Relaxed crystal structures

Ni5ZnAl2 (Cmmm), relaxed in r2SCAN:
{"group": "Cmmm", "cell": {"a": 6.691, "b": 7.358, "c": 3.679}, "sites": [["Ni", "2a", 0, 0, 0], ["Ni", "4e", 0.25, 0.25, 0], ["Ni", "4h", 0.2642, 0, 0.5], ["Zn", "2b", 0.5, 0, 0], ["Al", "4j", 0, 0.2287, 0.5]]}

Au5CdAl2 (Immm), relaxed in r2SCAN:
{"group": "Immm", "cell": {"a": 4.001, "b": 5.673, "c": 13.07}, "sites": [["Au", "2a", 0, 0, 0], ["Au", "8l", 0, 0.2501, 0.3712], ["Cd", "2d", 0.5, 0, 0.5], ["Al", "4i", 0, 0, 0.209]]}

Pd5InAl2 (I4/mmm), relaxed in r2SCAN:
{"group": "I4/mmm", "cell": {"a": 4.099, "c": 14.464}, "sites": [["Pd", "2a", 0, 0, 0], ["Pd", "8g", 0, 0.5, 0.1415], ["In", "2b", 0, 0, 0.5], ["Al", "4e", 0, 0, 0.2472]]}

MgAg5Al2 (I4/mmm), relaxed in r2SCAN:
{"group": "I4/mmm", "cell": {"a": 6.523, "c": 6.304}, "sites": [["Mg", "2a", 0, 0, 0], ["Ag", "2b", 0, 0, 0.5], ["Ag", "8f", 0.25, 0.25, 0.25], ["Al", "4c", 0, 0.5, 0]]}

MgAg5Al2 (Immm), relaxed in r2SCAN:
{"group": "Immm", "cell": {"a": 4.075, "b": 5.712, "c": 12.688}, "sites": [["Ag", "2a", 0, 0, 0], ["Ag", "8l", 0, 0.2505, 0.3828], ["Mg", "2d", 0.5, 0, 0.5], ["Al", "4i", 0, 0, 0.2113]]}

Pt5ZnAl2 (Cmmm), relaxed in r2SCAN:
{"group": "Cmmm", "cell": {"a": 7.354, "b": 8.008, "c": 3.956}, "sites": [["Pt", "2a", 0, 0, 0], ["Pt", "4e", 0.25, 0.25, 0], ["Pt", "4h", 0.2803, 0, 0.5], ["Zn", "2b", 0.5, 0, 0], ["Al", "4j", 0, 0.2243, 0.5]]}

Ni5GaAl2 (Cmmm), relaxed in r2SCAN:
{"group": "Cmmm", "cell": {"a": 6.656, "b": 7.414, "c": 3.707}, "sites": [["Ni", "2a", 0, 0, 0], ["Ni", "4e", 0.25, 0.25, 0], ["Ni", "4h", 0.2745, 0, 0.5], ["Ga", "2b", 0.5, 0, 0], ["Al", "4j", 0, 0.2197, 0.5]]}

BaMg5Al2 (Immm), relaxed in r2SCAN:
{"group": "Immm", "cell": {"a": 4.578, "b": 8.338, "c": 11.034}, "sites": [["Ba", "2a", 0, 0, 0], ["Mg", "2d", 0.5, 0, 0.5], ["Mg", "8l", 0, 0.1812, 0.3443], ["Al", "4j", 0.5, 0, 0.2481]]}

ScPt5Al2 (I4/mmm), relaxed in r2SCAN:
{"group": "I4/mmm", "cell": {"a": 4.033, "c": 14.877}, "sites": [["Sc", "2a", 0, 0, 0], ["Pt", "2b", 0, 0, 0.5], ["Pt", "8g", 0, 0.5, 0.1391], ["Al", "4e", 0, 0, 0.2524]]}

MgAg5Al2 (Fmm2), relaxed in r2SCAN:
{"group": "Fmm2", "cell": {"a": 5.886, "b": 9.298, "c": 9.841}, "sites": [["Mg", "4a", 0, 0, 0], ["Ag", "4a", 0, 0, 0.4908], ["Ag", "8b", 0.25, 0.25, 0.0676], ["Ag", "8d", 0.2432, 0, 0.7485], ["Al", "8c", 0, 0.2428, 0.3137]]}
